Relaxed structures from a DFT study of these cases:
- the reaction SiMe3(NHSiMe3) → Si2C5H16N* + CH3* (SiMe3(NHSiMe3) = hexamethyldisilazane) on bare Ru(0001)
- the reaction SiMe3(NHSiMe3) → C6H18NSi2* + H* (by C-H scission; SiMe3(NHSiMe3) = hexamethyldisilazane) on bare Ru(0001)
- the reaction SiMe3(NHSiMe3) → hmds* + H* (by N-H scission; SiMe3(NHSiMe3) = hexamethyldisilazane) on bare Ru(0001)
- the reaction SiMe3(NHSiMe3) → SiMe3* + NHSiMe3* (SiMe3(NHSiMe3) = hexamethyldisilazane) on bare Ru(0001)
- hexamethyldisilazane adsorbed on bare Ru(0001)

They can include metastable forms and reference structures, such as a clean host or a free molecule. Learned potentials proposed many of the starting structures, and made any amorphous part.

A slab (C6H19NRu64Si2), relaxed in r2SCAN+rVV10 with the first 32 atoms held:
92
Lattice="10.788 0 0 -5.394 9.3427 0 0 0 27.5" pbc="T T F"
Ru 0 1.557 6
Ru 2.697 1.557 6
Ru 5.394 1.557 6
Ru 8.091 1.557 6
Ru -1.348 3.893 6
Ru 1.348 3.893 6
Ru 4.045 3.893 6
Ru 6.743 3.893 6
Ru -2.697 6.228 6
Ru 0 6.228 6
Ru 2.697 6.228 6
Ru 5.394 6.228 6
Ru -4.045 8.564 6
Ru -1.348 8.564 6
Ru 1.348 8.564 6
Ru 4.045 8.564 6
Ru 1.348 0.779 8.126
Ru 4.045 0.779 8.126
Ru 6.743 0.779 8.126
Ru 9.44 0.779 8.126
Ru 0 3.114 8.126
Ru 2.697 3.114 8.126
Ru 5.394 3.114 8.126
Ru 8.091 3.114 8.126
Ru -1.348 5.45 8.126
Ru 1.348 5.45 8.126
Ru 4.045 5.45 8.126
Ru 6.743 5.45 8.126
Ru -2.697 7.786 8.126
Ru 0 7.786 8.126
Ru 2.697 7.786 8.126
Ru 5.394 7.786 8.126
Ru 2.685 1.556 10.248
Ru 5.396 1.56 10.23
Ru 8.085 1.56 10.231
Ru 1.335 3.901 10.249
Ru 6.749 3.895 10.243
Ru 5.392 6.225 10.245
Ru -1.347 8.555 10.247
Ru 0.007 1.564 10.257
Ru -1.349 3.892 10.256
Ru 4.045 3.9 10.259
Ru -2.702 6.23 10.259
Ru 0.003 6.231 10.264
Ru 2.697 6.226 10.268
Ru -4.046 8.564 10.255
Ru 1.347 8.567 10.256
Ru 4.036 8.562 10.251
Ru 1.309 0.758 12.299
Ru 4.029 0.806 12.305
Ru 6.764 0.764 12.332
Ru 9.463 0.808 12.285
Ru -0.019 3.112 12.301
Ru 2.714 3.099 12.316
Ru 5.373 3.091 12.319
Ru 8.096 3.119 12.297
Ru -1.357 5.449 12.303
Ru 1.322 5.439 12.307
Ru 4.068 5.46 12.304
Ru 6.756 5.461 12.299
Ru -2.706 7.769 12.303
Ru -0.026 7.769 12.306
Ru 5.429 7.799 12.284
Ru 2.696 7.769 12.384
C 4.006 2.333 14.011
H 3.96 1.286 14.39
H 4.917 2.793 14.454
H 3.129 2.854 14.459
H 4.398 5.093 14.481
Si 7.131 0.065 14.6
N 2.879 7.983 14.601
H 3.827 8.373 14.62
H 1.327 5.026 14.685
H -0.449 8.178 15.055
H 8.996 1.562 15.334
C 4.412 5.616 15.456
H 5.331 6.207 15.478
C 1.374 5.568 15.644
C 0.23 8.846 15.596
C 7.99 1.335 15.7
H 7.433 2.277 15.691
H 0.432 6.101 15.762
Si 2.887 6.641 15.767
H 5.051 0.393 15.87
H 4.497 4.825 16.208
H 1.427 4.796 16.42
H 0.523 8.359 16.53
H 8.062 0.984 16.736
C 3.073 7.355 17.488
H 3.962 7.988 17.545
H 2.22 7.952 17.811
H 3.202 6.544 18.211
